Relaxed crystal structures

Ta2RhIrSn2 (I-42d), relaxed in r2SCAN+rVV10:
{"group": "I-42d", "cell": {"a": 6.158, "c": 12.313}, "sites": [["Rh", "4a", 0, 0, 0], ["Ir", "4b", 0, 0, 0.5], ["Ta", "8d", 0.2519, 0.25, 0.125], ["Sn", "8d", 0.7553, 0.25, 0.125]]}

Ta2RhIrSn2 (P-4m2), relaxed in r2SCAN+rVV10:
{"group": "P-4m2", "cell": {"a": 4.353, "c": 6.16}, "sites": [["Rh", "1a", 0, 0, 0], ["Ir", "1c", 0.5, 0.5, 0.5], ["Ta", "2g", 0, 0.5, 0.2521], ["Sn", "2g", 0, 0.5, 0.7554]]}

Ta2RhIrSn2 (Pmmn), relaxed in r2SCAN+rVV10:
{"group": "Pmmn", "origin": 2, "cell": {"a": 4.591, "b": 5.616, "c": 7.956}, "sites": [["Ta", "4e", 0.25, 0.0028, 0.2438], ["Rh", "2a", 0.25, 0.25, 0.5797], ["Ir", "2b", 0.25, 0.75, 0.9132], ["Sn", "2a", 0.25, 0.25, 0.9113], ["Sn", "2b", 0.25, 0.75, 0.5781]]}

Ti2RhIrSn2 (P21/m), no spin, relaxed in r2SCAN+rVV10:
{"group": "P2_1/m", "cell": {"a": 6.446, "b": 4.132, "c": 7.879, "beta": 89.94}, "sites": [["Ti", "2e", 0.039, 0.25, 0.7396], ["Ti", "2e", 0.527, 0.25, 0.7568], ["Rh", "2e", 0.1264, 0.25, 0.08], ["Ir", "2e", 0.6249, 0.25, 0.4166], ["Sn", "2e", 0.7156, 0.25, 0.0855], ["Sn", "2e", 0.2103, 0.25, 0.4075]]}
